Relaxed surfaces of LaNi4Si (Cmmm)

Miller indices refer to the conventional cell with roughly a = 5.2 Å, b = 8.2 Å, c = 4.0 Å. A slab's termination, or an adsorbate's site, needn't be the most stable one. Unless it was free, the lattice is the bulk crystal's, which may come from another functional.

A (110) slab (4 La, 16 Ni and 4 Si atoms), relaxed in r2SCAN with the first 12 atoms held:
24
Lattice="3.9568 0 0 0 4.8661 0 0 0 31.7434" pbc="T T F"
Ni 0 2.373 12.222
Ni 1.978 1.037 12.918
Si 1.978 3.47 12.918
Ni 0 4.566 13.613
La 0 2.073 15.119
Ni 1.978 4.506 15.119
Ni 0 4.447 16.624
Si 1.978 0.677 17.32
Ni 1.978 3.11 17.32
Ni 0 1.774 18.016
Ni 1.978 1.714 19.521
La 0 4.147 19.521
Ni 0 0.17 8.042
Si 1.978 1.377 8.515
Ni 1.978 3.847 8.616
Ni 0 2.503 8.925
La 0 0.001 10.708
Ni 1.978 2.423 10.68
Ni 0 1.624 21.087
Si 1.978 2.696 21.693
Ni 1.978 0.344 21.79
Ni 0 3.882 22.398
Ni 1.978 3.716 23.74
La 0 1.448 24.015

A (010) slab (4 La, 16 Ni and 4 Si atoms), relaxed in r2SCAN with the first 9 atoms held:
24
Lattice="3.9568 0 0 0 5.2133 0 0 0 30.7774" pbc="T T F"
Ni 1.978 1.303 12.685
Ni 1.978 3.91 12.685
Ni 0 0 13.441
Si 1.978 0 14.739
La 0 2.607 14.739
Ni 0 0 16.038
Ni 1.978 1.303 16.794
Ni 1.978 3.91 16.794
Ni 0 2.607 17.55
Ni 0 0 8.135
Ni 1.978 1.268 8.734
Ni 1.978 3.945 8.734
Ni 0 2.607 9.124
La 0 0 10.642
Si 1.978 2.607 10.61
Ni 0 2.607 11.879
Si 1.978 2.607 18.827
La 0 0 18.871
Ni 0 2.607 20.166
Ni 1.978 1.359 20.92
Ni 1.978 3.855 20.92
Ni 0 0 21.64
Si 1.978 0 22.802
La 0 2.607 22.973

A (131) slab (10 La, 40 Ni and 10 Si atoms), relaxed in r2SCAN:
60
Lattice="6.5449 0 0 -0.6317 12.5276 0 0 0 25.9778" pbc="T T F"
Ni 6.322 0.481 8.267
La 4.133 2.31 8.587
La 3.872 8.649 8.68
Ni 2.056 0.336 8.935
Ni 1.704 6.682 8.949
Ni 5.891 10.693 8.882
Si 0.821 2.404 8.988
Ni 6.028 4.365 8.952
Ni 3.881 5.526 9.001
Si 0.647 8.772 9.012
Ni 3.712 11.865 9.012
Ni 1.878 4.339 9.77
Ni 1.684 10.636 9.827
Ni 2.175 2.106 10.834
Si 3.293 0.06 10.934
Ni 4.134 4.122 10.897
La -0.311 6.26 10.863
Si 2.943 6.304 10.913
Ni 1.872 8.375 10.892
Ni 6.051 9.358 10.949
Ni 3.834 10.412 10.949
La 0.025 0.002 10.976
Ni 6.366 3.094 10.983
Ni 4.044 8.178 11.914
Ni 4.331 1.941 11.97
Ni 4.169 5.907 12.858
Ni 3.829 12.198 12.924
Ni 2.235 0.776 12.999
La 2.076 3.885 12.989
Si 5.349 3.885 12.989
Ni 1.917 6.994 12.979
La 1.761 10.149 12.989
Si 5.033 10.149 12.989
Ni -0.016 1.863 13.12
Ni -0.308 8.099 13.054
Ni -0.178 5.828 14.008
Ni -0.523 12.12 14.064
Ni 4.332 4.676 14.995
Si 0.86 7.71 15.043
La 4.128 7.768 15.002
Ni -0.313 9.885 15.029
Ni 4.015 10.94 15.029
Si 1.21 1.466 15.065
La 4.464 1.51 15.115
Ni 0.019 3.647 15.081
Ni 1.978 5.664 15.143
Ni 1.649 11.922 15.086
Ni 2.275 3.431 16.207
Ni 1.837 9.661 16.151
Ni 2.449 1.087 17.029
Ni 0.272 2.244 16.977
Ni 4.67 3.405 17.026
Si 3.331 5.366 16.99
Ni 2.097 7.434 17.043
Ni -0.191 8.432 16.966
Si 2.874 11.525 16.965
Ni 4.175 9.604 17.096
La -0.351 11.648 17.298
La 0.02 5.46 17.391
Ni 4.375 7.288 17.71

A (041) slab (12 La, 48 Ni and 12 Si atoms), relaxed in r2SCAN:
72
Lattice="9.29 0 0 2.9256 10.0078 0 0 0 26.5801" pbc="T T F"
La 8.898 0.117 7.927
Ni 4.618 1.363 8.601
Ni 6.05 6.382 8.586
Si 2.333 1.974 8.908
Ni 7.01 2.08 8.934
Ni 7.698 4.501 8.921
Ni 8.463 7.047 8.91
Si 3.825 7.089 8.906
Ni 9.207 9.494 8.924
Ni 9.405 2.748 9.006
Ni 10.838 7.613 8.977
La 4.777 4.038 9.399
La 6.346 9.006 9.486
Ni 9.594 5.331 10.165
Ni 8.027 0.392 10.417
Ni 1.889 3.561 10.546
Ni 2.599 5.986 10.539
Ni 3.33 8.597 10.547
Ni 1.107 0.977 10.557
Si 5.742 1.056 10.617
Si 7.211 6.025 10.575
Ni 3.507 1.695 10.874
Ni 4.971 6.694 10.877
La 9.697 8.007 11.443
La 8.215 3.058 11.487
Ni 3.625 4.38 12.097
Ni 5.061 9.374 12.095
Ni 4.512 0.009 12.346
Ni 6.728 7.552 12.35
Si 9.152 0.044 12.441
Ni 5.257 2.574 12.372
Ni 5.981 5.022 12.373
Si 10.628 5.038 12.371
Ni 8.389 5.708 12.565
Ni 6.87 0.695 12.667
La 2.293 2.056 13.289
La 3.739 7.043 13.292
Ni 8.452 8.404 13.913
Ni 6.933 3.392 14.015
Si 6.17 9.056 14.139
Ni 8.594 1.548 14.23
Si 4.694 4.062 14.209
Ni 9.341 4.078 14.207
Ni 10.065 6.526 14.208
Ni 10.81 9.091 14.234
Ni 2.408 4.719 14.483
Ni 3.896 9.733 14.485
La 5.625 1.093 15.137
La 7.107 6.042 15.093
Ni 1.061 2.406 15.703
Ni 2.525 7.405 15.706
Ni 2.702 0.502 16.034
Ni 3.433 3.114 16.041
Si 8.111 3.074 16.005
Ni 4.143 5.539 16.034
Si 9.58 8.044 15.963
Ni 4.925 8.123 16.023
Ni 7.295 8.707 16.163
Ni 5.728 3.769 16.415
La 8.976 0.094 17.094
La 10.545 5.061 17.181
Ni 4.484 1.487 17.604
Ni 5.917 6.352 17.574
Ni 8.312 7.019 17.646
Si 2.207 2.011 17.675
Ni 6.859 2.053 17.671
Ni 7.624 4.598 17.659
Si 3.699 7.125 17.672
Ni 9.041 9.614 17.656
Ni 9.272 2.717 17.994
Ni 10.704 7.737 17.979
La 6.424 8.983 18.654

A (201) slab (10 La, 40 Ni and 10 Si atoms), relaxed in r2SCAN:
60
Lattice="6.2718 0 0 -1.7754 12.4172 0 0 0 26.5239" pbc="T T F"
Si -1.588 12.255 8.127
La 1.575 4.095 8.744
La 0.786 10.199 8.662
Ni 2.026 0.809 9.025
Ni -0.222 1.898 9
Ni 4.014 10.278 9.027
Ni 2.603 12.349 9.033
Ni 4.738 4.007 9.055
Ni 3.529 6.093 9.052
Ni 1.243 7.135 9.058
Ni -1.016 8.044 9.074
Si 3.905 2.033 9.928
Si 3.077 8.24 9.958
Ni 1.83 2.169 11.015
Ni 0.958 8.401 11.047
Ni 2.615 10.299 11.004
Ni -0.439 3.12 11.086
Ni 3.48 4.08 11.064
La -0.881 6.206 11.089
Ni 2.243 6.202 11.105
Ni -1.312 9.344 11.102
Ni 1.326 12.399 11.094
La 6.263 0.014 11.185
Si 1.428 4.191 12.116
Si 0.565 10.396 12.145
Ni 5.601 4.293 13.241
Ni 1.033 6.256 13.245
Ni 2.446 11.463 13.248
Ni 1.95 0.037 13.283
Ni 0.64 2.165 13.262
La 3.775 2.165 13.262
Ni 3.329 5.284 13.275
Ni -0.248 8.373 13.262
La 2.888 8.373 13.262
Ni 4.743 10.491 13.279
Si 6.122 0.138 14.408
Si 5.21 6.35 14.379
La 1.288 4.316 15.339
Ni 1.718 1.209 15.438
Ni 4.449 4.348 15.43
Ni 0.815 7.402 15.422
La 0.384 10.541 15.435
Ni 3.533 10.545 15.419
Ni 4.071 0.249 15.46
Ni 5.721 2.161 15.509
Ni 3.161 6.448 15.52
Ni 4.817 8.346 15.477
Si 3.646 2.297 16.596
Si 2.698 8.507 16.566
Ni 0.519 8.703 17.45
Ni 2.813 0.323 17.469
Ni 1.501 2.432 17.524
Ni 5.524 3.52 17.499
Ni 3.172 4.397 17.491
Ni 1.762 6.469 17.497
Ni 4.532 9.612 17.466
Ni 2.246 10.654 17.472
La 5.976 0.235 17.78
La 4.99 6.548 17.862
Si 1.091 4.492 18.397

A (130) slab (10 La, 40 Ni and 10 Si atoms), relaxed in r2SCAN:
60
Lattice="7.9137 0 0 0 8.8338 0 0 0 27.7647" pbc="T T F"
Si 5.935 2.483 8.089
Ni 5.935 6.692 8.162
La 4.01 0.028 8.909
La 7.86 0.028 8.909
Ni 0.01 3.004 9.105
Ni 3.947 3.004 9.105
Ni 5.935 4.481 9.119
Ni 0.034 5.808 9.122
Ni 3.923 5.808 9.122
Ni 1.978 4.374 9.269
Ni 1.978 2.111 10.228
Si 1.978 6.52 10.227
Ni 5.935 2.044 10.316
Si 5.935 6.581 10.337
Ni 0.015 7.206 11.326
Ni 3.941 7.206 11.326
Ni 1.978 8.656 11.293
Ni 5.935 8.651 11.417
Ni 0 1.259 11.477
Ni 3.957 1.259 11.477
La 0 4.229 11.499
La 3.957 4.229 11.499
Si 1.978 1.889 12.639
Si 5.935 1.909 12.719
Ni 1.978 6.365 12.651
Ni 5.935 6.368 12.688
Ni 0.012 2.486 13.794
Ni 3.945 2.486 13.794
Ni 1.978 4.013 13.863
Ni 5.935 4.028 13.902
La 0 8.438 13.882
La 3.957 8.438 13.882
Ni 3.969 5.555 13.971
Ni 7.902 5.555 13.971
Si 1.978 6.132 15.046
Ni 1.978 1.673 15.077
Ni 5.935 1.676 15.113
Si 5.935 6.152 15.126
La 0 3.812 16.266
La 3.957 3.812 16.266
Ni 0 6.783 16.288
Ni 3.957 6.783 16.288
Ni 1.978 8.224 16.348
Ni 3.972 0.835 16.439
Ni 7.898 0.835 16.439
Ni 5.935 8.219 16.471
Si 1.978 1.461 17.428
Ni 1.978 5.998 17.449
Si 5.935 1.521 17.538
Ni 5.935 5.93 17.537
Ni 5.935 3.667 18.496
Ni 3.991 2.234 18.642
Ni 7.88 2.234 18.642
Ni 1.978 3.561 18.646
Ni 3.967 5.037 18.66
Ni 7.904 5.037 18.66
La 0.053 8.013 18.856
La 3.904 8.013 18.856
Ni 1.978 1.35 19.603
Si 1.978 5.558 19.675

A (221) slab (12 La, 48 Ni and 12 Si atoms), relaxed in r2SCAN:
72
Lattice="9.29 0 0 -2.172 9.4866 0 0 0 27.1812" pbc="T T F"
La -2.146 9.442 7.925
Ni 3.487 3.215 8.663
Ni 2.341 7.994 8.682
Ni 6.327 0.369 8.906
Ni 1.137 2.582 8.924
Si 5.797 2.767 8.871
Ni 5.158 5.141 8.922
Si 4.661 7.497 8.883
Ni -0.081 7.62 8.929
Ni 8.018 2.103 9.191
Ni 6.907 6.818 9.183
La 2.202 5.443 9.368
La 3.443 0.737 9.643
Ni 7.007 4.219 10.18
Ni 5.839 8.875 10.378
Ni 0.43 1.124 10.714
Si -0.135 3.559 10.678
Ni -0.664 5.928 10.672
Ni 4.567 3.526 10.773
Ni 3.452 8.238 10.784
Si -1.232 8.282 10.761
Ni 2.17 2.948 11.035
Ni 1.097 7.63 11.046
La 6.764 1.566 11.68
La 5.66 6.236 11.665
Ni 1.03 4.954 12.137
Ni 2.088 0.163 12.255
Ni 3.786 1.925 12.618
Si 3.218 4.314 12.607
Ni 7.895 4.297 12.622
Ni 2.702 6.669 12.607
Si 2.147 9.046 12.627
Ni 6.813 9.038 12.657
Ni 5.49 3.672 13.037
Ni 4.422 8.431 13.006
La 0.815 2.36 13.583
La -0.258 7.014 13.598
Ni 4.358 5.701 14.144
Ni 5.425 0.943 14.176
Ni 3.035 0.336 14.524
Si 7.7 0.328 14.554
Ni 7.145 2.705 14.574
Ni 1.953 5.077 14.559
Si 6.63 5.06 14.574
Ni 6.062 7.448 14.564
Ni -1.53 9.211 14.926
Ni -0.472 4.42 15.044
La 4.188 3.137 15.516
La 3.084 7.808 15.501
Ni 8.75 1.744 16.136
Ni 7.677 6.425 16.146
Si 1.789 1.092 16.421
Ni 6.395 1.136 16.397
Ni 5.28 5.847 16.409
Ni 1.221 3.446 16.509
Si 0.693 5.815 16.503
Ni 0.127 8.25 16.467
Ni 4.009 0.499 16.803
Ni 2.841 5.155 17.001
La 6.404 8.637 17.538
La 7.645 3.93 17.814
Ni 2.941 2.556 17.998
Ni 1.829 7.271 17.991
Ni 0.639 1.754 18.252
Si 5.187 1.876 18.298
Ni 4.69 4.233 18.259
Si 4.05 6.606 18.31
Ni -0.579 6.791 18.257
Ni 3.521 9.005 18.275
Ni 7.506 1.379 18.499
Ni 6.361 6.159 18.518
La 0.531 9.419 19.256

A (110) slab (16 La, 64 Ni and 16 Si atoms), relaxed in r2SCAN:
96
Lattice="6.2718 0 0 2.5581 12.2799 0 0 0 33.2489" pbc="T T F"
La 3.667 3.096 7.877
La 2.55 12.225 7.878
Ni 3.281 0.118 8.07
Ni 6.827 2.986 8.09
Ni 1.806 1.48 9.403
Ni 5.588 4.536 9.415
Ni 6.826 10.648 9.378
Ni 3.015 7.513 9.531
Ni 4.555 11.352 9.926
Ni 5.76 2.135 10.021
Ni 3.363 5.235 10.043
Si 5.217 6.78 9.987
Si 2.691 9.819 10.032
Si 3.947 0.66 10.104
Si 1.481 3.78 10.052
Ni 7.111 8.367 10.08
Ni 4.817 9.001 10.387
Ni 7.358 6.014 10.452
Ni 3.541 2.886 10.721
Ni 8.578 12.043 10.69
La 1.577 1.287 12.237
Ni 4.723 1.28 12.242
Ni 2.219 4.404 12.219
La 5.407 4.404 12.231
Ni 6.011 7.433 12.178
La 2.896 7.457 12.216
Ni 3.516 10.469 12.203
La 6.594 10.456 12.2
Ni 3.444 2.815 13.713
Ni 8.492 11.988 13.727
Ni 7.22 5.887 13.765
Ni 4.72 8.925 13.784
Ni 3.653 0.423 14.405
Si 5.544 1.959 14.424
Ni 1.162 3.496 14.417
Si 3.052 5.036 14.423
Ni 4.939 6.562 14.417
Si 6.831 8.105 14.425
Ni 2.436 9.631 14.409
Si 4.33 11.167 14.422
Ni 1.371 1.115 15.118
Ni 5.148 4.185 15.111
Ni 2.664 7.265 15.115
Ni 6.44 10.339 15.11
La 3.219 2.615 16.622
Ni 6.352 2.616 16.624
Ni 3.859 5.686 16.625
La 6.994 5.683 16.62
La 4.495 8.759 16.629
Ni 7.63 8.756 16.624
Ni 5.137 11.826 16.625
La 8.27 11.827 16.627
Ni 1.289 1.048 18.131
Ni 5.049 4.103 18.139
Ni 2.553 7.177 18.134
Ni 6.341 10.257 18.138
Si 3.387 0.203 18.825
Ni 5.278 1.739 18.844
Si 0.888 3.275 18.827
Ni 2.782 4.811 18.84
Si 4.658 6.337 18.824
Ni 6.55 7.88 18.832
Si 2.166 9.406 18.826
Ni 4.055 10.946 18.832
Ni 2.997 2.454 19.522
Ni 6.769 5.517 19.465
Ni 4.269 8.555 19.484
Ni 8.045 11.628 19.536
La 1.082 0.875 21.012
Ni 4.208 0.883 21.007
Ni 1.701 3.974 21.046
La 4.895 3.986 21.049
La 2.321 6.986 21.033
Ni 2.999 10.038 21.03
La 6.083 10.038 21.018
Ni 5.478 7.009 21.071
Ni 7.948 11.557 22.528
Ni 2.911 2.399 22.559
Ni 4.131 8.428 22.797
Ni 6.672 5.441 22.862
Si 4.984 1.502 23.145
Ni 3.171 0.028 23.228
Si 2.526 4.623 23.217
Ni 4.378 6.075 23.169
Ni 8.126 9.208 23.206
Si 3.737 10.663 23.197
Ni 0.663 3.09 23.323
Si 6.272 7.662 23.262
Ni 2.203 6.929 23.718
Ni 0.853 0.682 23.846
Ni 5.901 9.906 23.834
Ni 4.663 3.794 23.871
Ni 5.65 2.044 25.179
Ni 4.662 11.456 25.159
La 2.667 2.217 25.371
La 7.822 11.347 25.372
